Relaxed structures: MoTeSe on InSe

In the stack, the two sheets are strained by up to about 3% to share a cell.

The stack (In6Mo4Se10Te4), relaxed in r2SCAN+rVV10:
24
Lattice="6.8979 0 0 -3.449 5.9738 0 0 0 26.2933" pbc="T T F"
Se 2.299 0 6.991
Se -1.149 1.991 6.99
Se 2.299 3.983 6.99
In 0 0 8.279
In 3.449 1.991 8.279
In 0 3.982 8.279
In -0.001 0 11.062
In 3.449 1.992 11.057
In 0 3.982 11.062
Se 2.301 0.005 12.345
Se 2.301 3.978 12.349
Se 5.745 1.991 12.352
Se 0.314 2.163 15.841
Se 3.757 2.161 15.838
Se 2.032 5.153 15.845
Se -1.417 5.142 15.85
Mo 0.31 0.171 17.442
Mo 3.758 0.171 17.441
Mo -1.414 3.154 17.441
Mo 2.035 3.158 17.44
Te 0.311 2.161 19.283
Te 3.759 2.161 19.283
Te -1.414 5.148 19.284
Te 2.035 5.149 19.283
